Relaxed structures from a DFT study of the aqueous equilibrium [Fe(NO3)(H2O)5]²⁺ ⇌ [Fe(NO3)(OH)(H2O)4]⁺ + H⁺; ligand, in any protonation state: nitrate

They can include metastable forms and fragments. Learned potentials proposed many of the starting structures.

A dissolved species (1 Fe, 10 H, 1 N and 8 O atoms, charge +2, sextet), relaxed in B3LYP-D4 in a continuum of water:
20
pbc="F F F"
Fe 0.069 -0.032 0.008
O 1.354 0.083 1.771
N 2.383 -0.377 1.181
O 2.176 -0.66 -0.04
O 3.446 -0.528 1.727
O 0.379 -0.875 -1.882
O 0.709 1.776 -0.675
O -1.814 0.197 -0.993
O -1.046 0.959 1.48
O -0.539 -1.851 0.692
H 0.195 2.573 -0.456
H 1.026 -1.594 -1.984
H -0.871 -2.501 0.049
H -0.558 1.415 2.188
H -1.99 1.097 -1.322
H -2.595 -0.056 -0.471
H -1.767 1.553 1.207
H -0.43 -1.142 -2.352
H -1.118 -1.89 1.474
H 0.991 1.853 -1.604

A dissolved species (1 Fe, 12 H, 1 N and 9 O atoms, charge +2, sextet), relaxed in B3LYP-D4 in a continuum of water:
23
pbc="F F F"
Fe 0.113 0.219 -0.053
O 0.701 -1.703 -0.512
N 0.181 -2.883 -0.407
O -0.802 -3.055 0.328
O 0.701 -3.785 -1.044
O -1.612 -0.33 -1.158
O -0.633 1.958 0.844
O 2.055 0.43 -0.934
O -1.02 -0.685 1.527
O -0.131 1.665 -1.674
O 1.402 0.255 1.631
H -2.179 -1.038 -0.805
H -2.202 0.403 -1.404
H -0.786 1.93 1.805
H -1.428 2.356 0.447
H 2.752 -0.125 -0.542
H 2.419 1.332 -0.971
H -1.127 -1.637 1.283
H -1.917 -0.317 1.607
H 0.4 2.474 -1.57
H 0.111 1.304 -2.545
H 0.932 0.272 2.483
H 2.071 0.961 1.663

A dissolved species (1 Fe, 10 H, 1 N and 8 O atoms, charge +2, sextet), relaxed in B3LYP-D4 in a continuum of water:
20
pbc="F F F"
Fe 0.036 0.055 0.041
O 1.197 1.652 1.009
N 1.15 1.115 2.16
O 1.658 1.598 3.14
O 0.511 0.015 2.174
O 1.8 -0.815 -0.478
O -0.943 -0.717 -1.706
O 0.341 1.524 -1.416
O -0.612 -1.811 0.749
O -1.721 0.941 0.571
H 2.304 -0.444 -1.224
H 1.849 -1.785 -0.543
H -1.836 -1.071 -1.549
H -0.454 -1.418 -2.171
H -0.277 1.5 -2.167
H 0.435 2.453 -1.144
H -0.154 -2.178 1.525
H -0.71 -2.54 0.112
H -2.159 1.532 -0.067
H -2.413 0.394 0.984

A dissolved species (1 Fe, 12 H, 1 N and 9 O atoms, charge +2, sextet), relaxed in B3LYP-D4 in a continuum of water:
23
pbc="F F F"
Fe 0.126 0.204 -0.038
O 0.724 -1.694 -0.499
N 0.164 -2.864 -0.461
O 0.632 -3.734 -1.177
O -0.796 -3.055 0.296
O -1.625 -0.357 -1.113
O -0.661 1.954 0.784
O 2.094 0.454 -0.869
O -0.994 -0.701 1.557
O -0.107 1.576 -1.729
O 1.384 0.302 1.669
H -2.25 -0.981 -0.705
H -2.151 0.385 -1.457
H -0.822 1.962 1.743
H -1.457 2.325 0.363
H 2.788 -0.085 -0.452
H 2.435 1.365 -0.885
H -1.107 -1.651 1.312
H -1.888 -0.33 1.651
H 0.399 2.402 -1.637
H 0.182 1.188 -2.573
H 0.898 0.312 2.512
H 2.035 1.023 1.708

A dissolved species (1 Fe, 10 H, 1 N and 8 O atoms, charge +2, sextet), relaxed in B3LYP-D4 in a continuum of water:
20
pbc="F F F"
Fe 0.161 0.09 0.088
O -0.059 -1.754 -0.624
N -1.128 -2.436 -0.941
O -1.001 -3.312 -1.778
O -2.189 -2.177 -0.371
O 1.373 -0.544 1.613
O -1.458 -0.164 1.286
O -1.026 0.874 -1.394
O 1.793 0.273 -1.129
O 0.393 2.01 0.784
H 0.305 2.755 0.163
H 2.257 -0.531 -1.422
H 1.04 -0.471 2.525
H -1.753 1.472 -1.143
H -2.035 -0.872 0.915
H -0.572 1.281 -2.154
H 2.472 0.934 -0.903
H -2.014 0.61 1.487
H 1.139 2.21 1.377
H 2.302 -0.25 1.621

A dissolved species (1 Fe, 10 H, 1 N and 8 O atoms, charge +2, sextet), relaxed in B3LYP-D4 in a continuum of water:
20
pbc="F F F"
Fe -0.022 0.21 -0.088
O -0.196 -1.623 -0.862
N -0.356 -2.8 -0.326
O -0.747 -3.695 -1.055
O -0.096 -2.956 0.87
O 0.712 -0.523 1.658
O -1.908 0.108 0.713
O -0.773 0.902 -1.852
O 1.88 0.445 -0.823
O 0.096 2.142 0.613
H 0.975 2.521 0.788
H 2.616 0.514 -0.188
H 1.63 -0.314 1.905
H -0.593 1.822 -2.116
H -2.624 0.573 0.244
H -0.718 0.351 -2.653
H 2.019 1.135 -1.496
H -2.02 0.292 1.662
H -0.482 2.402 1.352
H 0.607 -1.506 1.654

A dissolved species (1 Fe, 10 H, 1 N and 8 O atoms, charge +2, sextet), relaxed in B3LYP-D4 in a continuum of water:
20
pbc="F F F"
Fe 0.185 0.139 0.015
O 0.081 -1.814 -0.365
N -0.928 -2.565 -0.718
O -0.669 -3.621 -1.266
O -2.073 -2.181 -0.47
O 0.995 -0.18 1.87
O -1.686 0.174 0.825
O -0.69 0.596 -1.781
O 2.035 0.092 -0.829
O 0.424 2.161 0.34
H -0.168 2.774 -0.132
H 2.52 -0.749 -0.906
H 0.48 0.081 2.655
H -1.514 1.115 -1.774
H -1.781 0.313 1.784
H -0.13 0.952 -2.493
H 2.681 0.792 -0.626
H -2.158 -0.657 0.586
H 0.482 2.473 1.261
H 1.914 0.104 2.025

A dissolved species (1 Fe, 10 H, 1 N and 8 O atoms, charge +2, sextet), relaxed in B3LYP-D4 in a continuum of water:
20
pbc="F F F"
Fe -0.044 0.078 0.156
O -0.054 -1.873 -0.025
N -0.136 -2.61 -1.115
O -0.683 -3.695 -0.997
O 0.35 -2.179 -2.149
O 1.048 -0.035 1.888
O -1.745 0.002 1.29
O -1.232 0.338 -1.497
O 1.666 0.265 -0.942
O -0.047 2.139 0.363
H -0.173 2.679 -0.437
H 2.319 0.953 -0.722
H 0.663 0.332 2.705
H -2.058 0.842 -1.389
H -1.914 0.72 1.926
H -0.814 0.643 -2.321
H 2.149 -0.539 -1.201
H -1.962 -0.836 1.737
H 0.683 2.542 0.866
H 1.983 0.236 1.864

A dissolved species (1 Fe, 10 H, 1 N and 8 O atoms, charge +2, sextet), relaxed in B3LYP-D4 in a continuum of water:
20
pbc="F F F"
Fe -0.239 0.131 -0.106
O 0.42 0.855 1.622
N 1.517 0.622 2.294
O 2.531 0.29 1.677
O 1.473 0.769 3.501
O -2.097 -0.073 0.706
O 1.633 0.322 -0.878
O -0.926 -0.602 -1.903
O 0.198 -1.804 0.441
O -0.761 2 -0.758
H -2.739 -0.666 0.277
H -2.185 -0.192 1.669
H 1.912 -0.302 -1.572
H 2.294 0.288 -0.148
H -0.631 -1.487 -2.183
H -0.887 -0.024 -2.686
H 0.919 -2.261 -0.026
H -0.538 -2.437 0.524
H -0.204 2.414 -1.441
H -1.689 2.157 -1.009

A dissolved species (1 Fe, 8 H, 1 N and 7 O atoms, charge +2, sextet), relaxed in B3LYP-D4 in a continuum of water:
17
pbc="F F F"
Fe 0.071 -0.017 0.032
O -1.672 0.063 1.297
N -2.224 0.928 0.545
O -1.49 1.25 -0.466
O -3.306 1.4 0.74
O -0.771 -1.483 -1.096
O 0.959 1.483 1.075
O 1.357 0.323 -1.466
O 0.876 -1.36 1.285
H 1.855 1.158 -1.532
H -1.098 -1.266 -1.987
H 0.974 2.381 0.696
H 1.454 -2.062 0.932
H 0.324 -1.759 1.984
H 1.191 -0.009 -2.367
H -0.332 -2.351 -1.15
H 1.83 1.322 1.478

A dissolved species (1 Fe, 10 H, 1 N and 8 O atoms, charge +2, sextet), relaxed in B3LYP-D4 in a continuum of water:
20
pbc="F F F"
Fe 0.004 0.135 0.251
O -0.267 -1.829 0.339
N -0.492 -2.721 -0.59
O -0.132 -3.862 -0.365
O -1.066 -2.369 -1.622
O -1.498 0.268 -1.112
O 1.372 -0.019 -1.279
O 0.271 2.175 0.191
O 1.53 -0.044 1.595
O -1.292 0.432 1.807
H -1.484 0.993 -1.762
H -1.593 -0.584 -1.598
H 2.285 0.269 -1.104
H 1.124 0.329 -2.154
H -0.445 2.749 0.517
H 0.618 2.581 -0.623
H 2.034 -0.877 1.624
H 2.17 0.686 1.677
H -0.965 0.89 2.601
H -2.173 0.797 1.607

A dissolved species (1 Fe, 10 H, 1 N and 8 O atoms, charge +2, sextet), relaxed in B3LYP-D4 in a continuum of water:
20
pbc="F F F"
Fe -0.213 0.143 -0.138
O 0.908 1.249 1.07
N 2.014 0.971 1.71
O 2.205 1.544 2.767
O 2.803 0.17 1.207
O -0.145 -1.463 1.145
O -0.395 1.678 -1.477
O -1.378 -1.004 -1.388
O 1.472 -0.521 -1.062
O -1.878 0.826 0.823
H -0.979 -1.757 1.552
H 0.328 -2.262 0.852
H 0.066 1.6 -2.332
H -1.282 2.036 -1.66
H -1.379 -0.802 -2.341
H -1.335 -1.973 -1.299
H 2.239 -0.455 -0.446
H 1.474 -1.411 -1.457
H -1.809 1.089 1.759
H -2.716 0.343 0.716

A dissolved species with 12 outer waters (1 Fe, 34 H, 1 N and 20 O atoms, charge +2, sextet), relaxed in B3LYP-D4 in a continuum of water:
56
pbc="F F F"
Fe 0.718 -0.573 -0.403
O 2.721 -0.956 0.469
N 3.273 -1.484 -0.547
O 2.532 -1.591 -1.557
O 4.434 -1.851 -0.53
O -0.03 -1.157 -2.271
O 1.504 1.092 -1.222
O -1.217 0.211 -0.365
O 0.7 0.285 1.477
O 0.274 -2.409 0.296
H 1.536 1.923 -0.667
H 0.444 -1.887 -2.756
H -0.676 -2.712 0.241
H 1.299 0.026 2.221
H -1.221 1.215 -0.328
H -1.765 -0.1 0.399
H -0.016 0.869 1.829
H -1 -1.411 -2.282
H 0.62 -2.638 1.213
H 1.087 1.332 -2.106
O -2.313 -3.023 0.196
H -2.63 -2.326 0.819
H -2.648 -3.87 0.529
O 2.23 -0.545 3.539
H 3.191 -0.42 3.476
H 1.986 -0.232 4.424
O -2.749 -0.779 1.669
H -2.323 -0.764 2.542
H -3.619 -0.37 1.801
O -1.073 2.104 2.414
H -1.444 2.471 1.586
H -1.829 1.866 2.971
O 1.202 -3.117 -3.642
H 0.768 -3.977 -3.528
H 2.053 -3.206 -3.182
O 1.273 -3.011 2.652
H 0.626 -3.359 3.284
H 1.616 -2.182 3.058
O -2.537 -2.036 -2.353
H -2.596 -2.439 -1.454
H -3.212 -1.339 -2.363
O 1.44 3.361 0.14
H 1.967 4.101 -0.196
H 1.535 3.368 1.13
O 0.256 1.403 -3.515
H -0.052 0.486 -3.373
H -0.534 1.971 -3.373
O -1.257 2.865 -0.284
H -0.322 3.167 -0.224
H -1.55 3.069 -1.201
O 1.412 3.284 2.853
H 0.51 2.895 2.873
H 1.99 2.583 3.193
O -1.917 3.103 -2.968
H -1.877 3.967 -3.407
H -2.79 2.746 -3.199

A dissolved species with 12 outer waters (1 Fe, 34 H, 1 N and 20 O atoms, charge +2, sextet), relaxed in B3LYP-D4 in a continuum of water:
56
pbc="F F F"
Fe -0.698 -0.022 0.899
O -1.807 -1.742 0.466
N -3.072 -1.961 0.468
O -3.483 -2.965 -0.118
O -3.837 -1.186 1.051
O 0.256 -0.9 2.465
O -2.165 0.609 2.209
O -1.768 0.899 -0.594
O 0.646 -0.829 -0.307
O 0.333 1.714 1.21
H 0.153 2.413 0.516
H 0.399 -1.462 -1.048
H 0.03 -0.528 3.356
H -1.563 1.86 -0.671
H -1.909 0.525 3.166
H -1.569 0.526 -1.514
H 1.42 -0.268 -0.633
H -2.967 0.064 2.049
H 1.336 1.642 1.305
H 1.25 -1.008 2.392
O 2.89 -1.103 2.179
H 3.218 -1.488 1.322
H 3.41 -1.517 2.884
O 0.023 -2.367 -2.342
H -0.54 -3.16 -2.123
H 0.777 -2.696 -2.854
O 2.646 0.589 -1.195
H 2.866 1.139 -0.414
H 2.144 1.162 -1.825
O 0.058 2.875 3.821
H 0.955 3.142 4.074
H 0.139 2.566 2.894
O -0.394 3.25 -0.801
H 0.112 2.961 -1.603
H -0.496 4.212 -0.848
O -1.603 -4.405 -1.689
H -2.24 -3.963 -1.09
H -1.167 -5.075 -1.14
O 0.885 1.945 -2.807
H 1.126 2.325 -3.666
H 0.192 1.262 -2.992
O 3.797 -1.868 -0.266
H 3.48 -1.1 -0.784
H 3.338 -2.631 -0.65
O -1.093 0.058 -2.968
H -1.79 0.057 -3.669
H -0.75 -0.863 -2.892
O 2.926 1.498 1.419
H 3.401 2.142 1.965
H 3.06 0.609 1.834
O -0.842 0.436 4.52
H -1.087 0.25 5.438
H -0.47 1.355 4.487
O -3.03 0.076 -4.899
H -3.924 0.083 -4.52
H -3 0.864 -5.464

A dissolved species (1 Fe, 9 H, 1 N and 8 O atoms, charge +1, sextet), relaxed in B3LYP-D4 in a continuum of water:
19
pbc="F F F"
Fe 0.189 -0.159 -0.06
O -0.527 -1.142 1.838
N 0.507 -0.837 2.503
O 1.37 -0.17 1.861
O 0.658 -1.16 3.665
O 1.896 1.087 -0.397
O -1.858 -0.775 -0.426
O 0.95 -1.684 -0.737
O -0.196 0.749 -2.002
O -0.728 1.57 0.772
H 2.734 0.788 -0.005
H 2.074 1.251 -1.338
H -2.056 -1.018 -1.346
H -2.159 -1.523 0.116
H 0.408 -2.482 -0.841
H -0.275 0.102 -2.723
H -0.998 1.296 -2.048
H -0.31 2.422 0.566
H -1.678 1.682 0.601

A dissolved species (1 Fe, 7 H, 1 N and 7 O atoms, charge +1, sextet), relaxed in B3LYP-D4 in a continuum of water:
16
pbc="F F F"
Fe -0.215 0.3 -0.153
O 0.989 1.77 0.766
N 1.808 0.973 1.354
O 1.578 -0.251 1.158
O 2.719 1.386 2.036
O 1.181 0.143 -1.686
O -1.424 1.326 -1.026
O -1.268 0.091 1.63
O -0.618 -1.701 -0.481
H 1.813 -0.596 -1.663
H 0.845 0.198 -2.597
H -2.133 0.959 -1.58
H -1.061 -0.665 2.205
H -2.237 0.147 1.575
H -0.514 -2.035 -1.389
H -1.465 -2.046 -0.148

A dissolved species (1 Fe, 9 H, 1 N and 8 O atoms, charge +1, sextet), relaxed in B3LYP-D4 in a continuum of water:
19
pbc="F F F"
Fe -0.112 0.309 0.029
O -1.896 -0.636 -0.959
N -2.619 -0.601 0.081
O -2.054 -0.108 1.1
O -3.765 -1.008 0.097
O 0.355 -1.714 0.507
O 0.237 0.764 2.087
O -0.556 2.029 -0.425
O 2.034 0.668 0.133
O 0.518 -0.254 -1.969
H 0.771 -2.236 -0.199
H 0.895 -1.855 1.303
H 1.173 0.704 2.344
H -0.267 0.266 2.752
H -0.662 2.263 -1.362
H 2.328 1.439 -0.381
H 2.585 -0.075 -0.165
H -0.193 -0.255 -2.632
H 1.226 0.298 -2.342

A dissolved species (1 Fe, 9 H, 1 N and 8 O atoms, charge +1, sextet), relaxed in B3LYP-D4 in a continuum of water:
19
pbc="F F F"
Fe 0.411 -0.19 -0.155
O 0.807 0.663 1.686
N 0.043 1.043 2.65
O 0.552 1.211 3.753
O -1.164 1.235 2.438
O -1.457 0.817 -0.208
O -0.244 -0.942 -2.022
O 1.128 1.578 -1.047
O -0.635 -1.722 0.847
O 2.001 -1.085 -0.23
H 1.869 1.477 -1.668
H -0.294 -2.624 0.719
H -0.792 -0.349 -2.566
H -2.223 0.303 -0.517
H 2.3 -1.578 -1.012
H 0.467 2.134 -1.494
H -1.595 -1.768 0.701
H -1.639 1.062 0.73
H 0.465 -1.264 -2.606

A dissolved species (1 Fe, 7 H, 1 N and 7 O atoms, charge +1, sextet), relaxed in B3LYP-D4 in a continuum of water:
16
pbc="F F F"
Fe 0.023 -0.244 0.34
O -1.292 -0.034 -1.174
N -1.859 0.963 -1.781
O -2.725 0.701 -2.601
O -1.506 2.12 -1.519
O 2.06 -0.322 0.473
O -0.829 -0.564 1.895
O 0.331 1.793 0.375
O 0.149 -2.187 -0.385
H 2.49 -1.162 0.712
H 2.529 0.391 0.942
H -0.345 -0.674 2.732
H -0.302 2.2 -0.269
H 0.181 2.222 1.236
H 0.64 -2.333 -1.213
H 0.455 -2.869 0.239

A dissolved species (1 Fe, 9 H, 1 N and 8 O atoms, charge +1, sextet), relaxed in B3LYP-D4 in a continuum of water:
19
pbc="F F F"
Fe -0.121 0.646 -0.198
O 0.295 -1.469 -0.344
N 0.825 -2.331 0.435
O 0.886 -3.5 0.062
O 1.266 -1.975 1.546
O 1.693 0.999 -1.185
O -1.851 -0.05 0.783
O -0.916 0.205 -2.087
O 0.991 0.661 1.548
O -0.695 2.38 -0.152
H 2.499 0.765 -0.693
H 1.785 0.596 -2.065
H -2.256 0.561 1.423
H -1.784 -0.911 1.231
H -1.708 0.707 -2.345
H -1.101 -0.729 -2.285
H 0.567 1.083 2.314
H 1.173 -0.286 1.786
H -1.548 2.645 0.227

A dissolved species (1 Fe, 9 H, 1 N and 8 O atoms, charge +1, sextet), relaxed in B3LYP-D4 in a continuum of water:
19
pbc="F F F"
Fe -0.099 -0.537 0.254
O -0.422 1.517 -0.348
N 0.265 2.369 -1.005
O -0.166 3.515 -1.113
O 1.348 2.027 -1.522
O -1.727 0.004 1.451
O -1.31 -0.96 -1.4
O -0.081 -2.301 0.739
O 1.636 -0.527 -0.882
O 1.131 0.24 1.773
H -2.228 0.798 1.196
H 1.709 0.378 -1.285
H -2.38 -0.691 1.641
H -1.183 -1.832 -1.814
H -1.313 -0.309 -2.123
H 0.428 -2.6 1.511
H 1.66 -1.173 -1.609
H 0.734 0.269 2.661
H 1.998 -0.188 1.875

A dissolved species (1 Fe, 9 H, 1 N and 8 O atoms, charge +1, sextet), relaxed in B3LYP-D4 in a continuum of water:
19
pbc="F F F"
Fe 0.198 0.351 0.19
O 0.215 0.808 -1.819
N -0.412 0.317 -2.834
O -0.95 -0.795 -2.742
O -0.44 0.982 -3.864
O 0.116 -0.413 2.173
O 2.226 -0.168 0.129
O -1.896 0.461 0.241
O 0.485 2.096 0.669
O -0.082 -1.695 -0.336
H -0.489 0.063 2.768
H 0.975 -0.432 2.629
H 2.837 0.344 0.685
H 2.452 -1.106 0.25
H -2.284 1.127 0.834
H -2.391 -0.363 0.383
H 0.596 2.343 1.601
H -0.513 -1.704 -1.22
H -0.642 -2.217 0.262

A dissolved species (1 Fe, 9 H, 1 N and 8 O atoms, charge +1, sextet), relaxed in B3LYP-D4 in a continuum of water:
19
pbc="F F F"
Fe 0.41 -0.19 -0.153
O 0.795 0.667 1.688
N 0.028 1.06 2.644
O 0.531 1.238 3.748
O -1.178 1.253 2.425
O -1.462 0.81 -0.218
O -0.23 -0.942 -2.025
O 1.126 1.579 -1.044
O -0.635 -1.727 0.843
O 2.003 -1.082 -0.215
H 1.882 1.48 -1.647
H -0.307 -2.63 0.691
H -0.742 -0.333 -2.585
H -2.226 0.285 -0.51
H 2.288 -1.611 -0.978
H 0.469 2.121 -1.512
H -1.598 -1.759 0.717
H -1.64 1.07 0.717
H 0.486 -1.287 -2.587

A dissolved species with 12 outer waters (1 Fe, 33 H, 1 N and 20 O atoms, charge +1, sextet), relaxed in B3LYP-D4 in a continuum of water:
55
pbc="F F F"
Fe -0.345 0.148 0.068
O -3.416 1.226 0.229
N -3.346 0.064 0.629
O -2.195 -0.504 0.758
O -4.34 -0.604 0.923
O -0.223 -1.958 -0.328
O 0.426 -0.219 1.98
O -0.469 1.99 0.488
O 1.621 0.239 -0.56
O -0.994 0.356 -1.846
H 0.61 -2.215 -0.798
H -0.312 -2.537 0.485
H 1.268 -0.701 1.963
H -0.157 -0.691 2.648
H -0.935 2.519 -0.178
H 1.89 1.075 -1.042
H 1.941 -0.55 -1.067
H -1.919 0.064 -2.105
H -0.803 1.251 -2.257
O 2.181 2.59 -1.629
H 3.047 2.783 -2.063
H 2.169 3.069 -0.765
O -3.078 0.391 3.806
H -2.593 1.195 3.483
H -3.382 0.617 4.697
O 1.717 3.543 0.9
H 0.923 2.951 0.859
H 2.307 3.128 1.547
O 2.132 -2.172 -1.639
H 2.134 -2.337 -2.594
H 2.887 -2.694 -1.26
O -1.165 -1.47 3.678
H -1.923 -0.828 3.784
H -0.794 -1.599 4.564
O 4.183 -3.59 -0.563
H 4.827 -3.022 -0.11
H 3.88 -4.208 0.122
O 4.589 3.125 -2.841
H 4.492 3.544 -3.71
H 5.113 2.326 -3.013
O -1.7 2.538 2.855
H -0.986 2.79 3.459
H -1.246 2.325 1.999
O -0.69 -3.464 1.807
H -0.919 -2.827 2.522
H 0.064 -3.967 2.15
O -0.293 2.73 -2.77
H 0.642 2.757 -2.447
H -0.239 2.82 -3.733
O -3.383 -0.587 -2.482
H -3.174 -1.521 -2.222
H -3.526 -0.612 -3.44
O -2.535 -2.985 -1.547
H -1.687 -2.658 -1.17
H -2.28 -3.633 -2.221

A dissolved species with 12 outer waters (1 Fe, 33 H, 1 N and 20 O atoms, charge +1, sextet), relaxed in B3LYP-D4 in a continuum of water:
55
pbc="F F F"
Fe -0.06 -1.156 0.747
O 0.741 -0.688 2.679
N 0.863 0.478 3.185
O 1.889 0.754 3.8
O -0.067 1.299 3.052
O -1.716 0.097 1.212
O -0.959 -1.554 -1.07
O 0.783 0.598 0.115
O -1.16 -2.672 1.669
O 1.399 -2.26 0.367
H 1.473 0.475 -0.598
H -0.888 -3.56 1.322
H -1.531 -0.83 -1.461
H -2.524 -0.415 1.47
H 2.258 -2.028 0.812
H 0.142 1.262 -0.276
H -2.14 -2.564 1.588
H -1.445 0.65 1.974
H -0.276 -1.79 -1.743
O 2.44 0.362 -1.961
H 2.037 1.065 -2.519
H 2.138 -0.505 -2.315
O -0.779 2.307 -1.168
H -0.165 2.528 -1.904
H -0.962 3.147 -0.67
O -1.182 4.53 0.317
H -0.592 4.365 1.095
H -2.078 4.582 0.683
O -4.694 -0.894 -0.876
H -4.889 -1.593 -1.518
H -3.946 -0.388 -1.27
O 1.122 2.489 -3.21
H 0.772 2.355 -4.106
H 1.659 3.294 -3.271
O 4.618 0.343 -0.276
H 4.734 1.235 0.085
H 3.877 0.421 -0.92
O -3.684 -1.714 1.48
H -4.378 -1.767 2.154
H -4.134 -1.497 0.619
O 1.399 -2.161 -2.326
H 1.587 -2.365 -1.373
H 1.655 -2.945 -2.835
O -2.491 0.404 -1.988
H -2.557 0.471 -2.952
H -1.961 1.193 -1.696
O 0.245 -4.736 0.642
H -0.028 -5.066 -0.228
H 0.832 -3.965 0.452
O 0.576 3.97 2.336
H 0.393 3.073 2.683
H 0.542 4.55 3.111
O 3.704 -1.457 1.584
H 4.051 -0.772 0.959
H 3.357 -0.954 2.338
